Relaxed structures: Pm-3m CsCl(110) on P21/c Ca3WO6(10-1)

2 cells of CsCl(110) on 1 of Ca3WO6(10-1), with [1-10] along [010]; the film is strained by +0.4% and −2.7% in the plane and +0.7% along its normal. The learned potential PET-MAD placed the film on the substrate, for up to three pairs of terminations. DFT then relaxed up to 6 Å on each side of the interface, with the rest of the substrate held and the rest of the film rigid, and the same atoms of each slab alone.

The interface (21 Ca, 14 Cl, 14 Cs, 42 O and 7 W atoms), relaxed in r2SCAN+rVV10:
98
Lattice="5.8114 0 0 0 7.9672 0 0 0 51.2" pbc="T T F"
O 2.366 0.065 6.534
O 5.519 5.628 6.726
O 1.772 3.934 6.75
O 5.457 2.253 7.134
Ca 3.141 6.052 7.174
Ca 0.332 7.881 7.204
Ca 3.099 1.993 7.285
W 0.107 4.007 7.526
O 4.139 4.222 8.338
O 4.166 7.488 8.772
O 0.795 4.114 9.221
O 1.391 7.254 9.236
O 2.544 1.683 9.518
Ca 2.905 3.918 10.185
Ca 5.475 5.966 10.161
W 2.931 7.864 10.162
Ca 0.385 1.935 10.466
O 3.231 6.091 10.865
O 4.498 0.533 11.178
O 4.762 3.484 11.433
O 1.89 0.329 11.778
O 1.604 3.344 12.049
O 0.311 5.707 12.327
Ca 3.253 1.875 12.874
W 0 3.916 12.966
Ca 0 7.899 12.966
Ca 2.558 5.956 13.058
O 5.5 2.125 13.605
O 4.208 4.488 13.884
O 3.922 7.502 14.155
O 1.016 4.33 14.537
O 1.302 7.344 14.808
O 2.595 1.74 15.086
Ca 5.464 5.876 15.633
Ca 2.906 3.933 15.725
W 2.906 7.916 15.725
Ca 0.348 1.99 15.817
O 3.217 6.125 16.364
O 4.51 0.521 16.642
O 4.796 3.536 16.914
O 1.89 0.363 17.296
O 1.604 3.378 17.567
O 0.311 5.741 17.845
Ca 3.253 1.909 18.392
W 0 3.95 18.484
Ca 0 7.933 18.484
Ca 2.558 5.99 18.576
O 5.5 2.159 19.123
O 4.208 4.522 19.401
O 3.922 7.536 19.673
O 1.046 4.391 20.036
O 1.298 7.381 20.285
O 2.605 1.777 20.608
Ca 2.896 3.95 21.244
Ca 5.525 5.935 21.178
W 2.908 7.929 21.247
Ca 0.354 1.829 21.304
O 3.246 6.145 21.866
O 4.461 0.548 22.196
O 4.985 3.689 22.229
O 1.757 0.386 22.715
O 1.812 3.54 23.31
O 0.459 5.775 23.509
W 5.793 3.931 23.834
Ca 3.189 1.673 23.938
Ca 2.75 5.91 24.102
Ca 5.783 7.885 24.287
O 5.612 2.182 24.417
O 4.391 4.458 24.881
O 3.703 7.751 24.951
Cl 1.339 4.417 26.476
Cl 1.112 0.302 27.094
Cs 4.203 2.338 27.132
Cs 4.154 6.288 27.333
Cs 1.247 2.263 30.026
Cs 1.239 6.27 30.025
Cl 4.135 0.316 30.137
Cl 4.15 4.234 30.109
Cl 1.24 0.284 32.969
Cs 4.146 2.276 32.969
Cl 1.24 4.268 32.969
Cs 4.146 6.26 32.969
Cl 4.146 0.284 35.884
Cs 1.24 2.276 35.884
Cl 4.146 4.268 35.884
Cs 1.24 6.26 35.884
Cl 1.24 0.284 38.799
Cs 4.146 2.276 38.799
Cl 1.24 4.268 38.799
Cs 4.146 6.26 38.799
Cs 1.247 2.282 41.73
Cs 1.247 6.265 41.73
Cl 4.146 0.284 41.751
Cl 4.146 4.267 41.751
Cl 1.231 0.285 44.613
Cs 4.142 2.277 44.636
Cl 1.231 4.269 44.613
Cs 4.142 6.261 44.636

The strained slab of Pm-3m CsCl(110) alone (14 Cl and 14 Cs atoms), relaxed in r2SCAN+rVV10:
28
Lattice="5.8114 0 0 0 7.9672 0 0 0 30.72" pbc="T T F"
Cl 1.216 0.284 6.625
Cs 4.127 2.277 6.603
Cl 1.211 4.262 6.621
Cs 4.14 6.267 6.611
Cl 4.136 0.28 9.501
Cs 1.237 2.268 9.508
Cl 4.132 4.264 9.491
Cs 1.233 6.244 9.503
Cl 1.241 0.282 12.45
Cs 4.147 2.274 12.45
Cl 1.241 4.266 12.45
Cs 4.147 6.257 12.45
Cl 4.147 0.282 15.365
Cs 1.241 2.274 15.365
Cl 4.147 4.266 15.365
Cs 1.241 6.257 15.365
Cl 1.241 0.282 18.28
Cs 4.147 2.274 18.28
Cl 1.241 4.266 18.28
Cs 4.147 6.257 18.28
Cl 4.147 0.281 21.232
Cs 1.249 2.279 21.211
Cl 4.147 4.265 21.232
Cs 1.249 6.263 21.211
Cl 1.232 0.282 24.094
Cs 4.143 2.275 24.117
Cl 1.232 4.266 24.094
Cs 4.143 6.258 24.117
